Relaxed structures from a DFT study of these cases:
- a 2-atom Sn cluster on TiN(111), with a full layer of NH in the places of the next N
- a single Sn adatom on TiN(111), with a full layer of NH in the places of the next N
- a 3-atom Sn cluster on TiN(111), with a full layer of NH in the places of the next N
- a 4-atom Sn cluster on TiN(111), with a full layer of NH in the places of the next N

They can include metastable forms and reference structures, such as a clean host or a free molecule. Learned potentials proposed many of the starting structures, and made any amorphous part.

A slab (H12N48O12Sn4Ti48), relaxed in r2SCAN+rVV10 with the first 48 atoms held:
124
Lattice="10.3475 0 0 -5.1737 8.9612 0 0 0 28.9" pbc="T T F"
O 1.725 0 2
O 6.898 0 2
O -0.862 1.494 2
O 4.311 1.494 2
O 1.725 2.987 2
O 6.898 2.987 2
O -0.862 4.481 2
O 4.311 4.481 2
O -3.449 5.974 2
O 1.725 5.974 2
O -0.862 7.468 2
O 4.311 7.468 2
Ti 3.449 0 2.95
Ti 8.623 0 2.95
Ti 0.862 1.494 2.95
Ti 6.036 1.494 2.95
Ti -1.725 2.987 2.95
Ti 3.449 2.987 2.95
Ti 0.862 4.481 2.95
Ti 6.036 4.481 2.95
Ti -1.725 5.974 2.95
Ti 3.449 5.974 2.95
Ti -4.312 7.468 2.95
Ti 0.862 7.468 2.95
N 0 0 4.17
N 5.174 0 4.17
N 2.587 1.494 4.17
N 7.761 1.494 4.17
N 0 2.987 4.17
N 5.174 2.987 4.17
N -2.587 4.481 4.17
N 2.587 4.481 4.17
N 0 5.974 4.17
N 5.174 5.974 4.17
N -2.587 7.468 4.17
N 2.587 7.468 4.17
Ti 1.725 0 5.389
Ti 6.898 0 5.389
Ti -0.862 1.494 5.389
Ti 4.311 1.494 5.389
Ti 1.725 2.987 5.389
Ti 6.898 2.987 5.389
Ti -0.862 4.481 5.389
Ti 4.311 4.481 5.389
Ti -3.449 5.974 5.389
Ti 1.725 5.974 5.389
Ti -0.862 7.468 5.389
Ti 4.311 7.468 5.389
N 8.625 0 6.604
N 0.86 1.496 6.604
N 6.036 1.493 6.603
N -1.726 2.991 6.607
N 3.448 2.986 6.603
N 0.86 4.483 6.607
N 6.035 4.479 6.607
N -1.725 5.975 6.608
N 3.451 5.973 6.604
N -4.31 7.466 6.606
N 0.865 7.465 6.604
N -1.725 8.959 6.604
Ti 0.004 0.003 7.821
Ti 2.58 1.492 7.817
Ti 7.76 1.494 7.812
Ti -0.001 2.989 7.819
Ti 5.17 2.977 7.823
Ti -2.588 4.488 7.833
Ti 2.587 4.482 7.814
Ti -0.003 5.978 7.832
Ti 5.176 5.973 7.827
Ti -2.588 7.465 7.829
Ti 2.594 7.463 7.818
Ti 0.003 8.956 7.817
N 6.903 0 9.038
N -0.862 1.497 9.04
N 4.316 1.491 9.036
N 1.721 2.988 9.041
N 6.9 2.986 9.045
N 4.31 4.478 9.045
N 1.727 5.972 9.045
N -0.861 7.464 9.047
N 4.31 7.463 9.041
N -3.451 8.957 9.042
N -0.871 4.499 9.059
N -3.447 5.975 9.058
Ti 3.491 0.023 10.22
Ti 0.868 1.481 10.283
Ti 6.048 1.498 10.286
Ti -1.72 2.986 10.281
Ti 3.449 2.984 10.271
Ti 0.858 4.476 10.284
Ti 6.035 4.482 10.289
Ti -1.725 5.997 10.313
Ti 3.439 5.966 10.287
Ti 0.865 7.471 10.274
Ti 6.012 7.45 10.262
Ti 3.452 8.956 10.266
N 5.183 0.006 11.325
N 2.588 1.479 11.329
N 7.767 1.491 11.344
N 0.003 2.981 11.347
N 5.172 2.983 11.344
N 2.583 4.471 11.349
N 7.759 4.475 11.336
N 5.161 5.966 11.347
N 2.59 7.469 11.345
N -5.17 8.957 11.334
N 0.007 5.977 11.351
N -2.619 7.467 11.498
H -2.79 8.371 11.965
H 2.598 1.564 12.349
H 0.016 8.932 12.347
H 7.773 1.471 12.36
H 0.022 2.945 12.363
H 5.146 2.962 12.361
H 7.774 4.429 12.356
H 2.592 4.45 12.365
H 0.061 5.966 12.368
H 5.157 5.998 12.364
H 2.584 7.483 12.36
H 5.089 8.934 12.352
Sn -2.445 6.754 13.713
Sn 1.096 0.03 14.709
Sn 4.012 0.271 14.69
Sn 2.369 2.419 15.407

A slab (H12N48O12Sn4Ti48, net moment 0.3 μB), relaxed in RPBE with the first 48 atoms held:
124
Lattice="10.3475 0 0 -5.1737 8.9612 0 0 0 28.9" pbc="T T F"
O 1.725 0 2
O 6.898 0 2
O -0.862 1.494 2
O 4.311 1.494 2
O 1.725 2.987 2
O 6.898 2.987 2
O -0.862 4.481 2
O 4.311 4.481 2
O -3.449 5.974 2
O 1.725 5.974 2
O -0.862 7.468 2
O 4.311 7.468 2
Ti 3.449 0 2.95
Ti 8.623 0 2.95
Ti 0.862 1.494 2.95
Ti 6.036 1.494 2.95
Ti -1.725 2.987 2.95
Ti 3.449 2.987 2.95
Ti 0.862 4.481 2.95
Ti 6.036 4.481 2.95
Ti -1.725 5.974 2.95
Ti 3.449 5.974 2.95
Ti -4.312 7.468 2.95
Ti 0.862 7.468 2.95
N 0 0 4.17
N 5.174 0 4.17
N 2.587 1.494 4.17
N 7.761 1.494 4.17
N 0 2.987 4.17
N 5.174 2.987 4.17
N -2.587 4.481 4.17
N 2.587 4.481 4.17
N 0 5.974 4.17
N 5.174 5.974 4.17
N -2.587 7.468 4.17
N 2.587 7.468 4.17
Ti 1.725 0 5.389
Ti 6.898 0 5.389
Ti -0.862 1.494 5.389
Ti 4.311 1.494 5.389
Ti 1.725 2.987 5.389
Ti 6.898 2.987 5.389
Ti -0.862 4.481 5.389
Ti 4.311 4.481 5.389
Ti -3.449 5.974 5.389
Ti 1.725 5.974 5.389
Ti -0.862 7.468 5.389
Ti 4.311 7.468 5.389
N 3.449 0 6.639
N 8.623 0 6.639
N 0.862 1.494 6.638
N 6.035 1.494 6.639
N -1.725 2.987 6.639
N 3.449 2.987 6.639
N 0.862 4.481 6.639
N 6.036 4.481 6.64
N -1.725 5.974 6.64
N 3.449 5.975 6.64
N -4.312 7.468 6.639
N 0.862 7.468 6.64
Ti -0.001 0 7.879
Ti 5.173 0 7.88
Ti 2.586 1.494 7.879
Ti 7.758 1.494 7.879
Ti -0.001 2.987 7.879
Ti 5.173 2.988 7.88
Ti -2.587 4.479 7.88
Ti 2.587 4.481 7.88
Ti 0.001 5.974 7.88
Ti 5.174 5.975 7.88
Ti -2.587 7.468 7.88
Ti 2.587 7.47 7.88
N 1.724 -0.001 9.12
N 6.898 0 9.121
N -0.863 1.494 9.12
N 4.312 1.494 9.12
N 1.724 2.989 9.12
N 6.898 2.988 9.122
N -0.863 4.481 9.122
N 4.311 4.481 9.122
N 1.724 5.975 9.122
N 6.897 5.974 9.122
N -0.862 7.468 9.122
N 4.311 7.467 9.121
Ti 3.449 0.002 10.374
Ti 8.624 0.001 10.374
Ti 0.864 1.494 10.372
Ti 6.039 1.494 10.376
Ti -1.724 2.986 10.374
Ti 3.449 2.986 10.375
Ti 0.86 4.478 10.377
Ti 6.034 4.48 10.379
Ti -1.727 5.976 10.377
Ti 3.446 5.974 10.377
Ti -4.314 7.471 10.377
Ti 0.86 7.469 10.38
N 0 0 11.467
N 5.173 0.001 11.469
N 2.587 1.494 11.465
N 7.762 1.494 11.469
N 0 2.987 11.467
N 5.173 2.987 11.469
N -2.588 4.482 11.469
N 2.586 4.48 11.467
N -0.001 5.974 11.469
N 5.173 5.975 11.469
N -2.588 7.469 11.467
N 2.587 7.468 11.469
H 0.01 0.019 12.49
H 5.162 0.014 12.491
H 2.581 1.486 12.487
H 7.769 1.489 12.49
H 0.007 2.968 12.489
H 5.164 2.974 12.49
H -2.583 4.473 12.49
H 2.58 4.471 12.488
H -0.002 5.97 12.49
H 5.173 5.984 12.489
H -2.589 7.479 12.488
H 2.594 7.477 12.489
Sn 9.675 1.151 15.749
Sn 4.258 1.202 15.906
Sn 1.776 2.679 15.886
Sn -3.367 8.636 15.884

A slab (H12N48O12Sn4Ti48), relaxed in PBEsol with the first 48 atoms held:
124
Lattice="10.3475 0 0 -5.1737 8.9612 0 0 0 28.9" pbc="T T F"
O 1.725 0 2
O 6.898 0 2
O -0.862 1.494 2
O 4.311 1.494 2
O 1.725 2.987 2
O 6.898 2.987 2
O -0.862 4.481 2
O 4.311 4.481 2
O -3.449 5.974 2
O 1.725 5.974 2
O -0.862 7.468 2
O 4.311 7.468 2
Ti 3.449 0 2.95
Ti 8.623 0 2.95
Ti 0.862 1.494 2.95
Ti 6.036 1.494 2.95
Ti -1.725 2.987 2.95
Ti 3.449 2.987 2.95
Ti 0.862 4.481 2.95
Ti 6.036 4.481 2.95
Ti -1.725 5.974 2.95
Ti 3.449 5.974 2.95
Ti -4.312 7.468 2.95
Ti 0.862 7.468 2.95
N 0 0 4.17
N 5.174 0 4.17
N 2.587 1.494 4.17
N 7.761 1.494 4.17
N 0 2.987 4.17
N 5.174 2.987 4.17
N -2.587 4.481 4.17
N 2.587 4.481 4.17
N 0 5.974 4.17
N 5.174 5.974 4.17
N -2.587 7.468 4.17
N 2.587 7.468 4.17
Ti 1.725 0 5.389
Ti 6.898 0 5.389
Ti -0.862 1.494 5.389
Ti 4.311 1.494 5.389
Ti 1.725 2.987 5.389
Ti 6.898 2.987 5.389
Ti -0.862 4.481 5.389
Ti 4.311 4.481 5.389
Ti -3.449 5.974 5.389
Ti 1.725 5.974 5.389
Ti -0.862 7.468 5.389
Ti 4.311 7.468 5.389
N 3.449 0 6.591
N 8.622 0.001 6.591
N 0.862 1.494 6.59
N 6.035 1.494 6.591
N -1.725 2.987 6.591
N 3.449 2.988 6.591
N 0.863 4.481 6.592
N 6.036 4.481 6.592
N -1.725 5.974 6.593
N 3.449 5.975 6.593
N -4.311 7.468 6.592
N 0.863 7.467 6.592
Ti 2.585 1.494 7.795
Ti 7.757 1.494 7.797
Ti -0.001 2.988 7.797
Ti 5.174 2.989 7.798
Ti 2.588 4.481 7.8
Ti 7.76 4.478 7.8
Ti 0.001 5.974 7.801
Ti 5.175 5.974 7.801
Ti -2.586 7.467 7.8
Ti 2.587 7.47 7.8
Ti 0 8.96 7.798
Ti 5.172 8.96 7.797
N -0.863 1.494 9.008
N 4.314 1.494 9.007
N 1.724 2.991 9.008
N 6.899 2.989 9.012
N -0.864 4.484 9.013
N 4.312 4.482 9.014
N 1.723 5.976 9.015
N 6.896 5.973 9.015
N -0.862 7.467 9.014
N 4.31 7.465 9.013
N -3.45 8.958 9.008
N 1.725 8.96 9.013
Ti 3.448 0.003 10.23
Ti 8.626 0.003 10.234
Ti 0.866 1.494 10.228
Ti 6.04 1.494 10.235
Ti -1.722 2.985 10.233
Ti 3.449 2.984 10.229
Ti 0.86 4.476 10.241
Ti 6.032 4.477 10.245
Ti -1.728 5.976 10.239
Ti 3.446 5.973 10.24
Ti -4.314 7.473 10.24
Ti 0.858 7.472 10.245
N 0 0.002 11.296
N 5.172 0.004 11.304
N 2.591 1.494 11.283
N 7.765 1.494 11.301
N 0.001 2.987 11.297
N 5.172 2.984 11.304
N -2.587 4.48 11.302
N 2.586 4.478 11.3
N -0.002 5.974 11.303
N 5.172 5.975 11.303
N -2.588 7.471 11.3
N 2.587 7.469 11.302
H 0.011 0.028 12.331
H 5.143 0.05 12.332
H 2.566 1.499 12.321
H 7.782 1.492 12.332
H 0.005 2.948 12.331
H 5.148 2.935 12.334
H 2.594 4.446 12.329
H 7.77 4.46 12.326
H 0.002 5.957 12.327
H 5.177 5.991 12.328
H -2.582 7.499 12.329
H 2.596 7.489 12.326
Sn -0.814 1.45 14.724
Sn 1.648 0.044 14.781
Sn 4.023 1.588 14.753
Sn 1.562 2.99 14.794

A slab (H12N48O12Sn4Ti48), relaxed in RPBE with the first 48 atoms held:
124
Lattice="10.3475 0 0 -5.1737 8.9612 0 0 0 28.9" pbc="T T F"
O 1.725 0 2
O 6.898 0 2
O -0.862 1.494 2
O 4.311 1.494 2
O 1.725 2.987 2
O 6.898 2.987 2
O -0.862 4.481 2
O 4.311 4.481 2
O -3.449 5.974 2
O 1.725 5.974 2
O -0.862 7.468 2
O 4.311 7.468 2
Ti 3.449 0 2.95
Ti 8.623 0 2.95
Ti 0.862 1.494 2.95
Ti 6.036 1.494 2.95
Ti -1.725 2.987 2.95
Ti 3.449 2.987 2.95
Ti 0.862 4.481 2.95
Ti 6.036 4.481 2.95
Ti -1.725 5.974 2.95
Ti 3.449 5.974 2.95
Ti -4.312 7.468 2.95
Ti 0.862 7.468 2.95
N 0 0 4.17
N 5.174 0 4.17
N 2.587 1.494 4.17
N 7.761 1.494 4.17
N 0 2.987 4.17
N 5.174 2.987 4.17
N -2.587 4.481 4.17
N 2.587 4.481 4.17
N 0 5.974 4.17
N 5.174 5.974 4.17
N -2.587 7.468 4.17
N 2.587 7.468 4.17
Ti 1.725 0 5.389
Ti 6.898 0 5.389
Ti -0.862 1.494 5.389
Ti 4.311 1.494 5.389
Ti 1.725 2.987 5.389
Ti 6.898 2.987 5.389
Ti -0.862 4.481 5.389
Ti 4.311 4.481 5.389
Ti -3.449 5.974 5.389
Ti 1.725 5.974 5.389
Ti -0.862 7.468 5.389
Ti 4.311 7.468 5.389
N 0.86 1.494 6.638
N 6.037 1.492 6.636
N -1.725 2.989 6.64
N 3.447 2.987 6.636
N 0.859 4.484 6.641
N 6.035 4.479 6.643
N -1.726 5.975 6.642
N 3.451 5.975 6.64
N -4.31 7.467 6.642
N 0.864 7.466 6.638
N -1.726 8.959 6.638
N 3.453 8.96 6.641
Ti 0.006 0 7.891
Ti 2.58 1.494 7.872
Ti 7.759 1.493 7.872
Ti -0.001 2.987 7.878
Ti 5.167 2.976 7.877
Ti -2.585 4.486 7.889
Ti 2.587 4.479 7.872
Ti -0.003 5.98 7.891
Ti 5.177 5.979 7.889
Ti -2.589 7.465 7.891
Ti 2.587 7.467 7.878
Ti 0.003 8.956 7.872
N 6.9 -0.001 9.118
N -0.862 1.494 9.12
N 4.309 1.49 9.11
N 1.723 2.988 9.118
N 6.898 2.985 9.114
N -0.865 4.489 9.129
N 4.309 4.479 9.114
N -3.444 5.983 9.141
N 1.725 5.975 9.12
N -0.864 7.462 9.123
N 4.32 7.469 9.129
N -3.453 8.957 9.123
Ti 3.469 0.033 10.3
Ti 0.876 1.491 10.375
Ti 6.043 1.496 10.369
Ti -1.718 2.978 10.369
Ti 3.447 2.994 10.369
Ti 0.854 4.485 10.375
Ti 6.034 4.477 10.363
Ti -1.727 5.974 10.417
Ti 3.437 5.975 10.369
Ti -4.311 7.466 10.416
Ti 0.854 7.479 10.375
Ti 3.457 8.956 10.375
N -0.001 0.007 11.476
N 5.166 0.004 11.459
N 2.594 1.489 11.46
N 7.761 1.492 11.466
N 0.002 2.985 11.465
N 5.173 2.986 11.461
N 2.586 4.48 11.466
N 7.757 4.459 11.455
N 0.006 5.977 11.476
N 5.157 5.96 11.455
N 2.584 7.469 11.465
N -2.619 7.412 11.647
H -2.195 8.159 12.229
H 0.025 0.031 12.498
H 5.171 0.048 12.482
H 2.631 1.517 12.482
H 7.761 1.483 12.486
H 0.008 2.975 12.486
H 5.167 2.976 12.482
H 7.724 4.416 12.478
H 2.578 4.475 12.486
H 5.136 5.911 12.478
H 0.015 6.012 12.498
H 2.572 7.469 12.486
Sn -3.044 6.669 13.99
Sn 1.916 0.358 15.32
Sn -0.651 7.828 15.32
Sn 4.229 1.378 16.639

A slab (H12N48O12Sn4Ti48), relaxed in PBEsol with the first 48 atoms held:
124
Lattice="10.3475 0 0 -5.1737 8.9612 0 0 0 28.9" pbc="T T F"
O 1.725 0 2
O 6.898 0 2
O -0.862 1.494 2
O 4.311 1.494 2
O 1.725 2.987 2
O 6.898 2.987 2
O -0.862 4.481 2
O 4.311 4.481 2
O -3.449 5.974 2
O 1.725 5.974 2
O -0.862 7.468 2
O 4.311 7.468 2
Ti 3.449 0 2.95
Ti 8.623 0 2.95
Ti 0.862 1.494 2.95
Ti 6.036 1.494 2.95
Ti -1.725 2.987 2.95
Ti 3.449 2.987 2.95
Ti 0.862 4.481 2.95
Ti 6.036 4.481 2.95
Ti -1.725 5.974 2.95
Ti 3.449 5.974 2.95
Ti -4.312 7.468 2.95
Ti 0.862 7.468 2.95
N 0 0 4.17
N 5.174 0 4.17
N 2.587 1.494 4.17
N 7.761 1.494 4.17
N 0 2.987 4.17
N 5.174 2.987 4.17
N -2.587 4.481 4.17
N 2.587 4.481 4.17
N 0 5.974 4.17
N 5.174 5.974 4.17
N -2.587 7.468 4.17
N 2.587 7.468 4.17
Ti 1.725 0 5.389
Ti 6.898 0 5.389
Ti -0.862 1.494 5.389
Ti 4.311 1.494 5.389
Ti 1.725 2.987 5.389
Ti 6.898 2.987 5.389
Ti -0.862 4.481 5.389
Ti 4.311 4.481 5.389
Ti -3.449 5.974 5.389
Ti 1.725 5.974 5.389
Ti -0.862 7.468 5.389
Ti 4.311 7.468 5.389
N 0.86 1.494 6.591
N 6.037 1.493 6.588
N -1.725 2.989 6.593
N 3.448 2.987 6.589
N 0.86 4.483 6.594
N 6.035 4.479 6.595
N -1.725 5.975 6.594
N 3.45 5.975 6.593
N -4.311 7.467 6.594
N 0.864 7.466 6.591
N -1.726 8.959 6.591
N 3.453 8.96 6.593
Ti 0.004 0.002 7.811
Ti 2.58 1.495 7.793
Ti 7.759 1.493 7.792
Ti -0.001 2.988 7.801
Ti 5.168 2.977 7.798
Ti -2.585 4.485 7.807
Ti 2.587 4.478 7.792
Ti -0.001 5.979 7.811
Ti 5.176 5.978 7.807
Ti -2.589 7.464 7.809
Ti 2.588 7.467 7.801
Ti 0.004 8.956 7.793
N 6.902 0 9.011
N -0.861 1.494 9.014
N 4.311 1.492 8.997
N 1.723 2.99 9.011
N 6.899 2.984 9.007
N -0.864 4.486 9.02
N 4.308 4.48 9.007
N -3.446 5.979 9.029
N 1.724 5.975 9.015
N -0.862 7.463 9.012
N 4.317 7.469 9.02
N -3.454 8.959 9.012
Ti 3.47 0.035 10.156
Ti 0.88 1.488 10.241
Ti 6.042 1.498 10.227
Ti -1.715 2.976 10.229
Ti 3.45 2.995 10.228
Ti 0.856 4.485 10.241
Ti 6.035 4.479 10.226
Ti 3.434 5.977 10.23
Ti 0.849 7.481 10.241
Ti 3.456 8.958 10.241
Ti -1.722 5.966 10.258
Ti 6.027 7.466 10.258
N 0.002 0.003 11.311
N 5.163 0.005 11.291
N 2.597 1.486 11.292
N 7.76 1.495 11.303
N 0.004 2.984 11.302
N 5.173 2.986 11.3
N 2.588 4.481 11.303
N 7.757 4.465 11.294
N 0.002 5.977 11.311
N 5.162 5.963 11.294
N 2.583 7.47 11.302
N -2.617 7.418 11.454
H -2.184 8.182 12.032
H 0.049 0.018 12.34
H 5.162 0.124 12.32
H 2.7 1.546 12.32
H 7.745 1.479 12.327
H 0.024 2.958 12.326
H 5.168 2.976 12.327
H 7.729 4.373 12.32
H 2.582 4.46 12.327
H 5.097 5.894 12.32
H -0.009 6.027 12.34
H 2.55 7.475 12.326
Sn -3.073 6.618 13.583
Sn 1.972 0.393 14.619
Sn -0.647 7.888 14.619
Sn 4.389 1.647 15.253
